Relaxed crystal structures

Se2S (P2/c), relaxed in r2SCAN:
{"group": "P2/c", "cell": {"a": 4.751, "b": 4.621, "c": 8.264, "beta": 80.6}, "sites": [["S", "2e", 0, 1.108, 0.25], ["Se", "4g", 0.7033, 0.3963, 0.1463]]}

Se2S (P21/c), relaxed in r2SCAN:
{"group": "P2_1/c", "cell": {"a": 4.704, "b": 8.963, "c": 8.769, "beta": 99.63}, "sites": [["Se", "4e", 0.0674, 0.2403, 0.2828], ["Se", "4e", 0.3343, 0.6405, 0.3824], ["S", "4e", 0.3948, 0.0627, 0.2848]]}

SeS (P3121), relaxed in r2SCAN:
{"group": "P3_121", "cell": {"a": 4.579, "c": 9.376}, "sites": [["Se", "3a", 0.2135, 0, "1/3"], ["S", "3b", 0.1851, 0, "5/6"]]}

Se2S (P21/c), relaxed in r2SCAN:
{"group": "P2_1/c", "cell": {"a": 4.771, "b": 4.661, "c": 15.84, "beta": 85.21}, "sites": [["Se", "4e", 0.7213, 0.3998, 0.0757], ["Se", "4e", 0.342, 0.4051, 0.1821], ["S", "4e", 0.0345, 0.1138, 0.1279]]}

Se2S (P21/c), relaxed in r2SCAN:
{"group": "P2_1/c", "cell": {"a": 4.736, "b": 8.993, "c": 8.446, "beta": 100.67}, "sites": [["S", "4e", 0.1835, 0.217, 0.3194], ["Se", "4e", 0.4967, 0.0426, 0.2802], ["Se", "4e", 0.7993, 0.1679, 0.1337]]}

Se2S (C2), relaxed in r2SCAN:
{"group": "C2", "cell": {"a": 7.936, "b": 4.516, "c": 14.359, "beta": 90.55}, "sites": [["Se", "4c", 0.0007, 0, 0.6729], ["Se", "4c", 0.1037, 0.3223, 0.2109], ["Se", "4c", 0.1077, 0.325, 0.5578], ["S", "2a", 0, 0.0204, 0], ["S", "4c", 0.0966, 0.2959, 0.8993]]}
